Relaxed point defects in H2C5Si5 (P-3m1)

Each is one defect in a periodic cell, named by the atoms that it adds and removes. Nearby atoms may have rearranged, and its site needn't be the most stable one. Unless it was free, the lattice is the bulk crystal's, which may come from another functional.

One H vacancy (C190H75Si190, charge -1), relaxed in r2SCAN+rVV10:
455
Lattice="-12.3223 -5.3357 0 -1.5403 -13.3393 0 0 0 29.9141" pbc="T T T"
H -10.785 -16.89 0.77
H -12.319 -14.234 0.77
H -9.243 -14.229 0.774
H -6.162 -14.23 0.775
H -10.785 -11.563 0.775
H -7.702 -11.563 0.775
H -4.623 -11.555 0.77
H -12.324 -8.895 0.774
H -9.244 -8.893 0.775
H -6.164 -8.894 0.774
H -3.089 -8.899 0.77
H -10.791 -6.229 0.77
H -7.706 -6.225 0.775
H -4.622 -6.227 0.775
H -1.543 -6.228 0.775
H -6.165 -3.559 0.775
H -3.083 -3.557 0.775
H -1.536 -0.894 0.77
C -1.542 -11.562 1.822
C -10.785 -16.898 1.874
C -12.326 -14.229 1.874
C -9.244 -14.229 1.878
C -6.163 -14.231 1.879
C -10.785 -11.562 1.88
C -7.703 -11.563 1.879
C -4.623 -11.563 1.874
C -12.324 -8.894 1.878
C -9.243 -8.893 1.879
C -6.163 -8.894 1.878
C -3.082 -8.894 1.873
C -10.783 -6.225 1.874
C -7.703 -6.226 1.879
C -4.622 -6.227 1.879
C -1.543 -6.226 1.879
C -6.164 -3.559 1.879
C -3.083 -3.557 1.879
C -1.543 -0.89 1.874
Si -12.385 -17.751 2.41
Si -3.021 -12.416 2.409
Si -1.542 -9.854 2.41
Si -10.792 -15.123 2.457
Si -7.704 -15.118 2.464
Si -12.327 -12.461 2.463
Si -9.244 -12.452 2.464
Si -6.153 -12.449 2.463
Si -10.784 -9.782 2.464
Si -7.702 -9.783 2.464
Si -4.615 -9.788 2.456
Si -12.324 -7.106 2.457
Si -9.251 -7.108 2.462
Si -6.163 -7.116 2.464
Si -3.079 -7.126 2.463
Si -7.714 -4.444 2.462
Si -4.623 -4.448 2.464
Si -1.541 -4.447 2.463
Si -3.075 -1.772 2.463
C -12.315 -17.791 4.339
C -10.785 -15.119 4.345
C -7.705 -15.12 4.349
C -9.245 -12.451 4.349
C -6.165 -12.453 4.348
C -3.09 -12.456 4.338
C -12.324 -12.448 4.349
C -10.783 -9.781 4.349
C -7.702 -9.785 4.349
C -4.622 -9.784 4.345
C -1.542 -9.773 4.339
C -12.323 -7.114 4.345
C -9.24 -7.116 4.348
C -6.161 -7.116 4.349
C -3.082 -7.113 4.349
C -7.701 -4.448 4.348
C -4.622 -4.447 4.348
C -1.542 -4.445 4.348
C -3.084 -1.781 4.349
Si -12.334 -16.014 4.957
Si -9.248 -16.009 4.971
Si -10.787 -13.343 4.97
Si -7.702 -13.34 4.972
Si -4.614 -13.336 4.967
Si -1.541 -13.328 4.957
Si -12.323 -10.671 4.973
Si -9.243 -10.672 4.973
Si -6.157 -10.674 4.97
Si -3.071 -10.678 4.957
Si -10.783 -7.999 4.97
Si -7.701 -8.004 4.973
Si -4.618 -8.008 4.971
Si -1.541 -8.013 4.967
Si -9.25 -5.332 4.967
Si -6.163 -5.337 4.973
Si -3.081 -5.337 4.973
Si -4.622 -2.667 4.973
Si -1.539 -2.663 4.971
C -12.323 -16.007 6.855
C -9.243 -16.008 6.859
C -10.783 -13.339 6.859
C -7.704 -13.341 6.86
C -4.624 -13.341 6.86
C -12.323 -10.668 6.86
C -9.242 -10.672 6.86
C -6.161 -10.673 6.859
C -3.08 -10.672 6.855
C -10.781 -8.003 6.859
C -7.699 -8.005 6.861
C -4.619 -8.004 6.859
C -1.54 -8 6.86
C -9.238 -5.338 6.86
C -6.16 -5.337 6.861
C -3.08 -5.334 6.861
C -4.623 -2.668 6.861
C -1.541 -2.667 6.859
C 0 0 6.855
Si -10.785 -16.898 7.479
Si -12.324 -14.231 7.479
Si -9.245 -14.23 7.482
Si -6.161 -14.228 7.483
Si -10.783 -11.56 7.482
Si -7.701 -11.562 7.482
Si -4.617 -11.562 7.479
Si -1.54 -11.561 7.477
Si -12.322 -8.889 7.482
Si -9.241 -8.892 7.482
Si -6.158 -8.895 7.482
Si -3.077 -8.896 7.479
Si -10.782 -6.221 7.479
Si -7.701 -6.225 7.483
Si -4.619 -6.226 7.483
Si -1.539 -6.225 7.483
Si -6.163 -3.558 7.483
Si -3.08 -3.555 7.483
Si -1.539 -0.885 7.479
C -10.781 -16.896 9.368
C -12.321 -14.227 9.368
C -9.242 -14.228 9.37
C -6.162 -14.229 9.371
C -10.781 -11.559 9.37
C -7.701 -11.561 9.37
C -4.62 -11.56 9.368
C -1.539 -11.56 9.367
C -12.321 -8.891 9.37
C -9.24 -8.892 9.37
C -6.159 -8.893 9.37
C -3.079 -8.892 9.368
C -10.78 -6.225 9.368
C -7.698 -6.226 9.371
C -4.619 -6.224 9.371
C -1.539 -6.222 9.371
C -6.161 -3.557 9.371
C -3.08 -3.555 9.371
C -1.54 -0.888 9.368
Si -12.322 -17.785 9.996
Si -10.782 -15.118 9.997
Si -7.702 -15.118 9.999
Si -12.321 -12.449 9.998
Si -9.241 -12.45 9.998
Si -6.159 -12.449 9.998
Si -3.079 -12.448 9.995
Si -10.781 -9.78 9.999
Si -7.699 -9.782 9.998
Si -4.617 -9.782 9.997
Si -1.538 -9.782 9.996
Si -12.321 -7.111 9.997
Si -9.24 -7.113 9.998
Si -6.158 -7.115 10
Si -3.078 -7.114 9.998
Si -7.701 -4.446 9.998
Si -4.619 -4.445 9.999
Si -1.538 -4.444 9.999
Si -3.079 -1.776 9.998
C -12.32 -17.784 11.891
C -10.78 -15.116 11.892
C -7.7 -15.116 11.894
C -12.32 -12.447 11.893
C -9.24 -12.448 11.893
C -6.159 -12.449 11.893
C -3.078 -12.448 11.891
C -10.779 -9.779 11.893
C -7.699 -9.781 11.893
C -4.618 -9.781 11.892
C -1.538 -9.78 11.891
C -12.32 -7.112 11.892
C -9.238 -7.113 11.893
C -6.158 -7.113 11.894
C -3.078 -7.112 11.893
C -7.699 -4.445 11.893
C -4.618 -4.444 11.894
C -1.538 -4.443 11.894
C -3.079 -1.776 11.893
Si -10.78 -16.895 12.503
Si -12.321 -14.226 12.503
Si -9.241 -14.227 12.505
Si -6.16 -14.227 12.505
Si -10.78 -11.558 12.505
Si -7.699 -11.559 12.505
Si -4.619 -11.559 12.503
Si -1.538 -11.559 12.502
Si -12.32 -8.89 12.505
Si -9.239 -8.891 12.505
Si -6.158 -8.892 12.505
Si -3.078 -8.891 12.503
Si -10.779 -6.223 12.503
Si -7.698 -6.223 12.505
Si -4.618 -6.223 12.505
Si -1.538 -6.222 12.505
Si -6.159 -3.556 12.506
Si -3.079 -3.555 12.506
Si -1.538 -0.887 12.503
H -10.78 -16.894 13.994
H -12.32 -14.227 13.994
H -9.24 -14.226 13.995
H -6.159 -14.227 13.995
H -10.78 -11.559 13.995
H -7.699 -11.559 13.995
H -4.619 -11.559 13.994
H -1.538 -11.559 13.993
H -12.32 -8.891 13.995
H -9.24 -8.891 13.995
H -6.16 -8.891 13.995
H -3.079 -8.891 13.994
H -10.78 -6.223 13.994
H -7.7 -6.223 13.995
H -4.619 -6.223 13.996
H -1.538 -6.223 13.995
H -6.159 -3.555 13.996
H -3.079 -3.555 13.996
H -1.538 -0.887 13.994
H -12.324 -17.788 15.913
H -10.784 -15.12 15.913
H -7.703 -15.119 15.913
H -12.324 -12.452 15.913
H -9.244 -12.452 15.913
H -6.163 -12.452 15.913
H -3.083 -12.452 15.913
H -10.784 -9.784 15.913
H -7.704 -9.784 15.913
H -4.623 -9.784 15.912
H -1.543 -9.784 15.913
H -12.325 -7.116 15.913
H -9.244 -7.116 15.913
H -6.164 -7.116 15.913
H -3.083 -7.116 15.913
H -7.704 -4.448 15.913
H -4.623 -4.448 15.913
H -1.543 -4.449 15.913
H -3.082 -1.78 15.913
Si -12.324 -17.788 17.402
Si -10.784 -15.119 17.402
Si -7.703 -15.12 17.402
Si -12.325 -12.452 17.402
Si -9.244 -12.452 17.402
Si -6.163 -12.452 17.402
Si -3.083 -12.452 17.402
Si -10.784 -9.784 17.401
Si -7.704 -9.784 17.402
Si -4.623 -9.784 17.401
Si -1.543 -9.784 17.402
Si -12.325 -7.117 17.402
Si -9.244 -7.116 17.402
Si -6.164 -7.116 17.402
Si -3.083 -7.116 17.402
Si -7.704 -4.448 17.402
Si -4.623 -4.448 17.402
Si -1.543 -4.449 17.401
Si -3.083 -1.781 17.402
C -10.784 -16.898 18.016
C -12.325 -14.23 18.017
C -9.244 -14.23 18.017
C -6.163 -14.23 18.017
C -10.784 -11.563 18.017
C -7.704 -11.562 18.017
C -4.623 -11.562 18.016
C -1.543 -11.563 18.016
C -12.325 -8.895 18.016
C -9.244 -8.895 18.017
C -6.164 -8.894 18.016
C -3.083 -8.895 18.016
C -10.785 -6.227 18.016
C -7.704 -6.227 18.017
C -4.623 -6.227 18.016
C -1.543 -6.227 18.017
C -6.163 -3.559 18.017
C -3.083 -3.559 18.017
C -1.543 -0.891 18.017
Si -10.784 -16.897 19.908
Si -12.324 -14.229 19.909
Si -9.243 -14.229 19.909
Si -6.163 -14.229 19.909
Si -10.783 -11.562 19.909
Si -7.703 -11.561 19.909
Si -4.622 -11.561 19.908
Si -1.542 -11.561 19.909
Si -12.324 -8.894 19.908
Si -9.243 -8.894 19.909
Si -6.163 -8.894 19.908
Si -3.082 -8.894 19.908
Si -10.784 -6.226 19.909
Si -7.703 -6.226 19.909
Si -4.623 -6.226 19.908
Si -1.542 -6.226 19.909
Si -6.163 -3.558 19.909
Si -3.082 -3.558 19.909
Si -1.542 -0.89 19.909
C -12.324 -17.786 20.54
C -10.783 -15.118 20.54
C -7.702 -15.118 20.54
C -12.323 -12.451 20.54
C -9.243 -12.451 20.54
C -6.162 -12.45 20.54
C -3.082 -12.451 20.54
C -10.783 -9.783 20.54
C -7.703 -9.783 20.54
C -4.622 -9.783 20.54
C -1.541 -9.783 20.54
C -12.324 -7.115 20.54
C -9.243 -7.115 20.54
C -6.162 -7.115 20.54
C -3.082 -7.115 20.54
C -7.703 -4.447 20.54
C -4.622 -4.447 20.54
C -1.541 -4.447 20.54
C -3.082 -1.779 20.54
Si -12.323 -17.785 22.425
Si -10.783 -15.118 22.425
Si -7.702 -15.118 22.425
Si -12.323 -12.45 22.425
Si -9.242 -12.45 22.425
Si -6.161 -12.45 22.425
Si -3.081 -12.45 22.425
Si -10.783 -9.782 22.425
Si -7.702 -9.782 22.425
Si -4.621 -9.782 22.425
Si -1.541 -9.782 22.425
Si -12.323 -7.114 22.425
Si -9.243 -7.114 22.425
Si -6.162 -7.114 22.425
Si -3.081 -7.114 22.425
Si -7.702 -4.446 22.425
Si -4.621 -4.446 22.425
Si -1.541 -4.446 22.425
Si -3.081 -1.778 22.425
C -12.322 -16.007 23.049
C -9.241 -16.007 23.05
C -10.782 -13.339 23.05
C -12.322 -10.671 23.05
C -9.242 -10.671 23.05
C -6.161 -10.671 23.05
C -3.081 -10.671 23.049
C -10.782 -8.003 23.05
C -7.702 -8.003 23.05
C -4.621 -8.003 23.05
C -6.161 -5.335 23.05
C -3.081 -5.335 23.05
C -4.621 -2.668 23.05
C -1.54 -2.668 23.05
C 0 0 23.049
C -7.701 -13.339 23.05
C -4.621 -13.339 23.05
C -1.54 -8.003 23.05
C -9.242 -5.335 23.05
Si -12.323 -16.007 24.937
Si -9.242 -16.007 24.937
Si -10.782 -13.339 24.937
Si -7.701 -13.338 24.937
Si -4.619 -13.338 24.937
Si -1.539 -13.337 24.937
Si -12.321 -10.671 24.936
Si -9.241 -10.67 24.936
Si -6.159 -10.671 24.937
Si -3.079 -10.671 24.937
Si -10.781 -8.002 24.937
Si -7.7 -8.003 24.936
Si -4.619 -8.003 24.937
Si -1.539 -8.004 24.937
Si -9.242 -5.334 24.937
Si -6.161 -5.335 24.936
Si -3.079 -5.335 24.936
Si -4.62 -2.667 24.936
Si -1.539 -2.666 24.937
C -10.781 -16.895 25.563
C -12.321 -14.228 25.563
C -9.24 -14.227 25.562
C -6.16 -14.227 25.562
C -10.781 -11.56 25.562
C -7.7 -11.559 25.562
C -4.619 -11.56 25.563
C -1.539 -11.56 25.559
C -12.321 -8.892 25.562
C -9.241 -8.892 25.562
C -6.16 -8.892 25.562
C -3.079 -8.892 25.563
C -10.781 -6.224 25.563
C -7.7 -6.224 25.562
C -4.62 -6.224 25.562
C -1.539 -6.224 25.562
C -6.16 -3.556 25.562
C -3.079 -3.556 25.562
C -1.539 -0.888 25.563
Si -9.242 -14.228 27.449
Si -6.159 -14.227 27.449
Si -10.781 -11.559 27.449
Si -7.699 -11.56 27.449
Si -12.32 -8.89 27.449
Si -9.24 -8.891 27.449
Si -6.158 -8.892 27.449
Si -7.7 -6.223 27.449
Si -4.618 -6.224 27.448
Si -1.538 -6.224 27.449
Si -6.16 -3.556 27.449
Si -3.079 -3.555 27.449
Si -10.785 -16.896 27.453
Si -12.324 -14.23 27.453
Si -4.614 -11.561 27.453
Si -1.539 -11.559 27.45
Si -3.075 -8.895 27.453
Si -10.781 -6.219 27.453
Si -1.537 -0.883 27.453
C -12.322 -17.783 28.036
C -10.78 -15.116 28.035
C -7.7 -15.116 28.034
C -12.32 -12.448 28.034
C -9.24 -12.448 28.034
C -6.159 -12.449 28.034
C -3.076 -12.447 28.036
C -10.78 -9.781 28.034
C -7.699 -9.781 28.034
C -4.619 -9.781 28.035
C -1.538 -9.783 28.036
C -12.32 -7.113 28.035
C -9.24 -7.113 28.034
C -6.159 -7.113 28.033
C -3.078 -7.113 28.034
C -7.7 -4.445 28.034
C -4.619 -4.445 28.033
C -1.538 -4.445 28.033
C -3.079 -1.777 28.034
H -12.368 -17.756 29.14
H -10.783 -15.118 29.138
H -7.7 -15.116 29.137
H -12.321 -12.45 29.138
H -9.24 -12.448 29.137
H -6.157 -12.449 29.138
H -3.029 -12.42 29.14
H -10.78 -9.78 29.138
H -7.699 -9.781 29.138
H -4.615 -9.783 29.138
H -1.538 -9.836 29.141
H -12.32 -7.109 29.138
H -9.24 -7.111 29.138
H -6.159 -7.113 29.137
H -3.077 -7.114 29.138
H -7.701 -4.445 29.138
H -4.619 -4.445 29.137
H -1.538 -4.444 29.137
H -3.078 -1.775 29.138
